Relaxed surfaces of SrCaAlLiMg2N4 (P2/m)

Miller indices refer to the conventional cell with roughly a = 12.1 Å, b = 7.1 Å, c = 6.0 Å, beta = 90.5°. A slab's termination, or an adsorbate's site, needn't be the most stable one. Unless it was free, the lattice is the bulk crystal's, which may come from another functional.

A (22-1) slab (16 Al, 16 Ca, 16 Li, 32 Mg, 64 N and 16 Sr atoms), relaxed in r2SCAN:
160
Lattice="13.9679 0 0 3.6708 13.527 0 0 0 25.4384" pbc="T T F"
Mg 4.31 3.131 7.838
Li 7.81 3.237 7.877
Mg 6.166 9.823 7.869
Li 9.674 9.861 7.924
Mg 11.473 3.167 8.06
Mg 13.337 9.836 8.088
Sr 16.692 13.106 8.077
Al 14.814 3.214 8.175
Al 16.64 9.886 8.236
N 2.502 4.073 8.342
N 13.255 4.177 8.383
Ca 14.843 6.305 8.444
N 4.347 10.729 8.364
N 15.097 10.884 8.369
Sr 9.834 12.814 8.376
N 6.048 3.985 8.539
Sr 4.428 6.118 8.532
N 9.717 4.229 8.618
Ca 8.034 6.085 8.607
Ca 11.365 6.176 8.57
N 7.903 10.685 8.552
N 11.588 10.891 8.64
Sr 6.286 12.852 8.586
Ca 13.213 12.892 8.596
N 11.264 1.206 8.796
N 0.913 1.43 8.755
N 4.459 1.32 8.926
N 7.721 1.255 8.894
N 13.138 7.9 8.855
N 6.33 8.018 8.947
N 2.725 8.122 8.882
N 9.568 7.944 8.979
Al 6.145 2.208 9.416
Mg 9.491 2.23 9.382
Al 7.996 8.914 9.458
Mg 11.356 8.925 9.46
Li 13.106 2.137 9.598
Mg 2.692 2.284 9.61
Mg 4.538 8.963 9.648
Li 14.943 8.817 9.691
Mg 13.153 4.549 10.447
Mg 15.033 11.257 10.445
Al 9.69 4.55 10.53
Li 2.541 4.68 10.515
Al 11.524 11.261 10.543
Li 4.331 11.351 10.486
Mg 6.266 4.561 10.555
Mg 8.143 11.261 10.586
N 11.309 5.504 11.024
N 13.185 12.19 11.003
N 8.075 5.516 11.062
N 9.92 12.222 11.073
Sr 0.841 0.626 11.327
Ca 4.451 0.623 11.348
N 6.064 2.572 11.334
N 14.861 5.421 11.335
N 4.512 5.647 11.27
N 6.401 12.341 11.288
Sr 7.906 0.675 11.401
Sr 11.373 0.658 11.359
N 9.72 2.814 11.428
Ca 2.723 7.428 11.384
Ca 6.27 7.401 11.369
Ca 9.711 7.393 11.382
Sr 13.179 7.424 11.426
N 7.935 9.274 11.359
N 16.695 12.112 11.382
N 11.559 9.518 11.49
N 2.513 2.692 11.605
N 13.237 2.753 11.673
N 4.361 9.366 11.652
N 15.108 9.446 11.686
Mg 4.323 3.633 12.011
Mg 6.161 10.345 12.04
Li 7.974 3.548 12.057
Li 9.841 10.23 12.106
Al 14.89 3.64 12.173
Al 16.745 10.343 12.207
Mg 11.437 3.756 12.259
Mg 13.294 10.465 12.261
Mg 7.947 5.805 13.177
Al 4.497 5.927 13.232
Mg 9.804 12.513 13.179
Li 11.4 6.039 13.333
Al 6.351 12.629 13.265
Mg 15.08 5.924 13.398
Mg 16.918 12.637 13.428
Li 13.267 12.722 13.381
N 1.09 0.05 13.833
N 6.134 6.824 13.752
N 2.912 6.903 13.787
N 8.005 13.516 13.765
N 9.682 6.752 13.949
Sr 9.665 2.068 14.037
Sr 8.062 8.845 14.013
N 11.521 13.456 14.011
N 11.507 0.17 14.105
Sr 2.762 2.116 14.111
Sr 6.197 2.084 14.079
Ca 13.119 2.12 14.09
N 4.547 4.158 14.057
N 13.307 6.996 14.08
Ca 4.551 8.842 14.054
Ca 11.531 8.877 14.056
Ca 14.972 8.869 14.069
N 6.381 10.848 14.103
N 14.84 3.929 14.15
N 16.73 10.622 14.168
N 11.321 4.048 14.366
N 8.057 4.079 14.435
N 9.932 10.765 14.414
N 13.167 10.753 14.377
Al 9.718 5.009 14.895
Mg 13.099 5.008 14.853
Li 4.733 11.589 14.923
Al 11.552 11.72 14.908
Mg 14.976 11.708 14.884
Li 2.943 4.918 14.952
Mg 6.208 5.013 14.994
Mg 8.089 11.72 14.991
Li 6.298 7.452 15.747
Mg 0.91 0.459 15.829
Li 4.464 0.605 15.841
Mg 2.736 7.307 15.79
Al 11.426 0.535 16.022
Mg 9.885 7.344 15.978
Al 13.246 7.355 15.98
Mg 8.08 0.513 16.057
N 13.112 1.422 16.512
N 9.85 1.488 16.544
N 11.673 8.325 16.46
N 14.911 8.251 16.491
N 6.306 1.536 16.643
N 4.548 8.148 16.556
N 8.103 8.369 16.584
N 2.69 1.313 16.684
Ca 8.028 3.377 16.842
N 9.653 5.378 16.798
Ca 13.207 10.185 16.831
N 11.524 12.041 16.821
Sr 0.988 3.418 16.853
N 13.338 5.584 16.887
Ca 9.876 10.094 16.869
Sr 2.846 10.151 16.907
N 15.193 12.285 16.899
Ca 6.398 9.965 16.995
Sr 11.408 3.456 17.062
N 6.145 5.386 17.07
N 2.926 5.541 17.075
N 7.987 12.092 17.055
N 4.772 12.197 17.097
Al 4.601 6.384 17.202
Al 6.427 13.056 17.264
Sr 4.549 3.163 17.361
Mg 7.904 6.434 17.35
Mg 9.768 13.102 17.379
Li 11.568 6.408 17.515
Mg 15.075 6.446 17.57
Li 13.432 13.033 17.561
Mg 16.931 13.139 17.6

A (101) slab (8 Al, 8 Ca, 8 Li, 16 Mg, 32 N and 8 Sr atoms), relaxed in r2SCAN with the first 37 atoms held:
80
Lattice="7.0938 0 0 0 13.5381 0 0 0 25.2873" pbc="T T F"
Mg 1.901 5.67 10.564
Mg 5.193 5.67 10.564
N 1.588 11.385 11.048
N 5.506 11.385 11.048
N 0 4.87 11.127
N 3.547 0.825 11.259
Sr 1.736 2.709 11.267
Sr 5.358 2.709 11.267
N 3.547 4.592 11.274
Ca 0 9.478 11.267
Sr 3.547 9.478 11.267
N 0 0.547 11.406
N 1.588 7.571 11.485
N 5.506 7.571 11.485
Mg 1.901 13.286 11.97
Mg 5.193 13.286 11.97
Al 0 6.601 12.068
Li 3.547 6.618 12.215
Li 0 4.305 13.072
Al 3.547 4.298 13.198
Mg 1.655 11.007 13.2
Mg 5.438 11.007 13.2
N 1.967 3.32 13.81
N 5.127 3.32 13.81
N 3.547 10.203 13.781
N 0 9.927 13.913
Sr 0 1.354 13.953
Ca 3.547 1.354 13.953
N 0 6.32 13.993
Ca 1.758 8.123 13.953
Ca 5.336 8.123 13.953
N 3.547 6.044 14.124
N 1.967 12.927 14.095
N 5.127 12.927 14.095
Mg 1.655 5.24 14.706
Mg 5.438 5.24 14.706
Al 3.547 11.949 14.708
Li 0 7.126 7.652
Mg 1.684 0.221 7.953
Mg 5.41 0.221 7.953
Al 3.547 6.923 8.182
Ca 3.547 3.917 8.406
Sr 0 4.129 8.426
N 1.934 6.049 8.432
N 5.159 6.049 8.432
N 3.547 12.955 8.4
Ca 1.705 10.801 8.547
Ca 5.389 10.801 8.547
N 0 12.676 8.531
N 1.939 2.111 8.788
N 5.154 2.111 8.788
N 3.547 8.71 8.769
N 0 9.108 8.788
Al 3.547 1.157 9.371
Mg 1.588 7.985 9.375
Mg 5.505 7.985 9.375
Li 0 1.188 9.496
Li 3.547 12.331 10.299
Al 0 12.364 10.474
Li 0 11.98 14.864
Li 3.547 9.559 15.624
Al 0 9.601 15.776
Mg 1.964 2.902 15.868
Mg 5.13 2.902 15.868
N 1.617 8.649 16.314
N 5.477 8.649 16.314
N 3.547 1.79 16.465
N 0 2.159 16.476
N 3.547 11.583 16.654
Sr 1.784 0.028 16.828
Sr 5.309 0.028 16.828
N 1.608 4.82 16.818
N 5.485 4.82 16.818
Sr 3.547 6.773 16.755
Ca 0 6.889 16.763
N 0 11.302 16.79
Al 0 3.942 17.065
Mg 1.874 10.5 17.186
Mg 5.22 10.5 17.186
Li 3.547 3.81 17.57

A (201) slab (12 Al, 12 Ca, 12 Li, 24 Mg, 48 N and 12 Sr atoms), relaxed in r2SCAN:
120
Lattice="7.0938 0 0 0 17.1119 0 0 0 28.1501" pbc="T T F"
Sr 1.679 0.505 7.709
Ca 5.236 9.14 7.878
Mg 1.738 11.387 8.05
Mg 5.477 11.892 8.077
Mg 5.287 2.873 8.151
Mg 1.931 3.337 8.205
N 3.709 10.81 8.249
N 0.153 2.298 8.33
N 6.999 10.516 8.318
N 3.465 1.993 8.361
N 1.925 13.048 9.449
N 5.145 13.216 9.543
N 5.473 4.495 9.586
Li 6.787 0.925 9.748
N 1.613 4.639 9.685
Ca 0.018 6.39 9.724
Li 3.195 9.466 9.687
Al 3.561 12.048 9.729
Ca 3.555 14.973 9.718
Al 0.014 3.507 9.845
Sr 3.519 6.391 9.77
Li 0.091 11.941 9.85
Sr 7.041 15.005 9.768
Al 0.086 9.427 9.941
Al 3.614 0.909 9.98
Li 3.641 3.433 9.971
N 5.534 8.312 10.058
N 1.978 16.899 10.114
N 1.591 8.312 10.259
N 5.133 16.911 10.298
N 0.005 10.727 11.432
N 3.525 11.093 11.406
N 3.545 2.212 11.483
N 7.073 2.592 11.52
Mg 5.165 9.836 11.591
Mg 1.625 1.336 11.658
Mg 1.895 9.821 11.747
Mg 5.43 1.322 11.796
Ca 5.336 4.334 12.036
Sr 1.728 12.882 12.008
Sr 5.37 12.877 12.026
Ca 1.778 4.33 12.053
Mg 1.648 7.26 12.113
Mg 5.458 7.277 12.08
Mg 1.909 15.893 12.131
Mg 5.175 15.88 12.171
N 3.564 6.315 12.388
N 0.004 14.952 12.426
N 7.085 6.041 12.535
N 3.53 14.66 12.587
N 5.129 8.804 13.526
N 1.588 0.274 13.607
N 1.977 8.79 13.584
N 5.504 0.266 13.658
Al 3.564 7.686 13.823
Al 0.008 16.293 13.87
Li 7.077 7.623 13.96
Li 3.514 16.244 14.033
Ca 0 2.169 14.075
Sr 3.547 2.169 14.075
Li 3.579 5.205 14.117
Sr 0 10.725 14.075
Ca 3.547 10.725 14.075
Li 0.017 13.826 14.19
Al 7.086 5.156 14.28
Al 3.53 13.763 14.327
N 1.589 4.072 14.492
N 5.506 4.064 14.543
N 1.964 12.645 14.624
N 5.116 12.659 14.566
N 3.564 6.789 15.563
N 0.009 15.408 15.615
N 7.09 6.497 15.724
N 3.529 15.134 15.762
Mg 1.919 5.569 15.979
Mg 5.185 5.556 16.019
Mg 5.446 14.19 16.037
Ca 1.757 0.004 16.114
Ca 5.316 0.007 16.097
Sr 1.723 8.572 16.124
Sr 5.366 8.567 16.143
Mg 1.635 14.172 16.07
Mg 1.664 3.016 16.354
Mg 5.199 11.628 16.403
Mg 5.468 3.001 16.492
N 0.021 1.745 16.63
Mg 1.929 11.613 16.559
N 3.548 2.125 16.667
N 3.569 10.356 16.744
N 7.089 10.722 16.718
N 1.961 4.538 17.852
N 5.503 13.137 17.891
N 5.116 4.55 18.036
N 1.56 13.137 18.092
Li 3.453 0.904 18.179
Al 3.48 3.428 18.17
Al 7.008 12.022 18.209
Al 7.08 0.831 18.305
Li 7.003 9.508 18.3
Li 0.307 3.412 18.402
Sr 0.052 6.444 18.382
Ca 3.539 6.476 18.432
Al 3.533 9.401 18.421
Sr 3.574 15.058 18.38
Ca 7.076 15.06 18.426
Li 3.899 11.983 18.463
N 5.481 16.81 18.465
N 1.949 8.234 18.607
N 1.621 16.954 18.564
N 5.169 8.401 18.701
N 6.941 2.04 19.82
N 3.628 2.344 19.789
N 0.095 10.933 19.832
Mg 5.162 1 19.945
N 3.384 10.639 19.901
Mg 1.807 1.465 19.999
Mg 1.617 9.557 20.073
Mg 5.355 10.062 20.1
Ca 1.857 12.309 20.272
Sr 5.415 3.833 20.441
